Relaxed crystal structures

KHf4CN4 (R-3m), relaxed in r2SCAN:
{"group": "R-3m", "cell": {"a": 3.248, "c": 43.104}, "sites": [["K", "3a", 0, 0, 0], ["Hf", "6c", 0, 0, 0.1967], ["Hf", "6c", 0, 0, 0.4055], ["C", "3b", 0, 0, 0.5], ["N", "6c", 0, 0, 0.1051], ["N", "6c", 0, 0, 0.2837]]}

BC2N (Pmm2), relaxed in r2SCAN:
{"group": "Pmm2", "cell": {"a": 2.528, "b": 2.557, "c": 3.631}, "sites": [["B", "1a", 0, 0, 0], ["N", "1c", 0.5, 0, 0.2567], ["C", "1d", 0.5, 0.5, 0.5089], ["C", "1b", 0, 0.5, 0.7428]]}

NbWCN (Pmm2), relaxed in r2SCAN:
{"group": "Pmm2", "cell": {"a": 2.852, "b": 2.938, "c": 5.085}, "sites": [["Nb", "1a", 0, 0, 0], ["W", "1b", 0, 0.5, 0.5009], ["C", "1c", 0.5, 0, 0.34], ["N", "1d", 0.5, 0.5, 0.829]]}

Al2Si3C3N2 (R3m), relaxed in r2SCAN:
{"group": "R3m", "cell": {"a": 3.085, "c": 37.796}, "sites": [["Si", "3a", 0, 0, 0], ["C", "3a", 0, 0, 0.0512], ["Al", "3a", 0, 0, 0.1317], ["N", "3a", 0, 0, 0.1806], ["Si", "3a", 0, 0, 0.2668], ["C", "3a", 0, 0, 0.318], ["Si", "3a", 0, 0, 0.7333], ["N", "3a", 0, 0, 0.7808], ["Al", "3a", 0, 0, 0.8655], ["C", "3a", 0, 0, 0.9181]]}

Be5CN2 (I-4m2), relaxed in r2SCAN:
{"group": "I-4m2", "cell": {"a": 2.956, "c": 12.493}, "sites": [["C", "2a", 0, 0, 0], ["N", "4e", 0, 0, 0.3384], ["Be", "4f", 0, 0.5, 0.0784], ["Be", "4f", 0, 0.5, 0.9043], ["Be", "2c", 0, 0.5, 0.25]]}

Be2AlCN (R3m), relaxed in r2SCAN:
{"group": "R3m", "cell": {"a": 3.065, "c": 30.468}, "sites": [["C", "3a", 0, 0, 0], ["Be", "3a", 0, 0, 0.0642], ["Be", "3a", 0, 0, 0.3562], ["C", "3a", 0, 0, 0.4157], ["Be", "3a", 0, 0, 0.7714], ["Be", "3a", 0, 0, 0.4819], ["N", "3a", 0, 0, 0.826], ["Al", "3a", 0, 0, 0.8863], ["N", "3a", 0, 0, 0.575], ["Al", "3a", 0, 0, 0.6358]]}

HfNb4C3N2 (R-3m), relaxed in r2SCAN:
{"group": "R-3m", "cell": {"a": 3.173, "c": 38.781}, "sites": [["Hf", "3a", 0, 0, 0], ["Nb", "6c", 0, 0, 0.4021], ["Nb", "6c", 0, 0, 0.2009], ["N", "6c", 0, 0, 0.3013], ["C", "6c", 0, 0, 0.1], ["C", "3b", 0, 0, 0.5]]}

Nb2W3C3N2 (Amm2), relaxed in r2SCAN:
{"group": "Amm2", "cell": {"a": 2.849, "b": 2.928, "c": 25.403}, "sites": [["Nb", "2a", 0, 0, 0], ["Nb", "2a", 0, 0, 0.6014], ["W", "2a", 0, 0, 0.2025], ["W", "2a", 0, 0, 0.8018], ["W", "2a", 0, 0, 0.4004], ["N", "2b", 0.5, 0, 0.4657], ["N", "2b", 0.5, 0, 0.0666], ["C", "2b", 0.5, 0, 0.6698], ["C", "2b", 0.5, 0, 0.269], ["C", "2b", 0.5, 0, 0.868]]}
